Relaxed crystal structures

MgZrSi (P4/nmm), relaxed in r2SCAN+rVV10:
{"group": "P4/nmm", "origin": 2, "cell": {"a": 3.875, "c": 7.343}, "sites": [["Mg", "2a", 0.75, 0.25, 0], ["Zr", "2c", 0.25, 0.25, 0.3576], ["Si", "2c", 0.25, 0.25, 0.7276]]}

LaZrGe (I4/mmm), relaxed in r2SCAN+rVV10:
{"group": "I4/mmm", "cell": {"a": 4.289, "c": 16.788}, "sites": [["La", "4e", 0, 0, 0.178], ["Zr", "4c", 0, 0.5, 0], ["Ge", "4e", 0, 0, 0.3818]]}

LaZrSn (I4/mmm), relaxed in r2SCAN+rVV10:
{"group": "I4/mmm", "cell": {"a": 4.479, "c": 17.383}, "sites": [["La", "4e", 0, 0, 0.1771], ["Zr", "4c", 0, 0.5, 0], ["Sn", "4e", 0, 0, 0.3781]]}

LaZrSi (I4/mmm), relaxed in r2SCAN+rVV10:
{"group": "I4/mmm", "cell": {"a": 4.263, "c": 16.684}, "sites": [["La", "4e", 0, 0, 0.1781], ["Zr", "4c", 0, 0.5, 0], ["Si", "4e", 0, 0, 0.3833]]}

PrZrGe (I4/mmm), relaxed in r2SCAN+rVV10:
{"group": "I4/mmm", "cell": {"a": 4.257, "c": 16.509}, "sites": [["Pr", "4e", 0, 0, 0.1779], ["Zr", "4c", 0, 0.5, 0], ["Ge", "4e", 0, 0, 0.3787]]}

YZrGe (I4/mmm), relaxed in r2SCAN+rVV10:
{"group": "I4/mmm", "cell": {"a": 4.132, "c": 15.977}, "sites": [["Y", "4e", 0, 0, 0.178], ["Zr", "4c", 0, 0.5, 0], ["Ge", "4e", 0, 0, 0.37]]}

LaZrGe (I4/mmm), relaxed in r2SCAN:
{"group": "I4/mmm", "cell": {"a": 4.305, "c": 16.856}, "sites": [["La", "4e", 0, 0, 0.1776], ["Zr", "4c", 0, 0.5, 0], ["Ge", "4e", 0, 0, 0.3821]]}
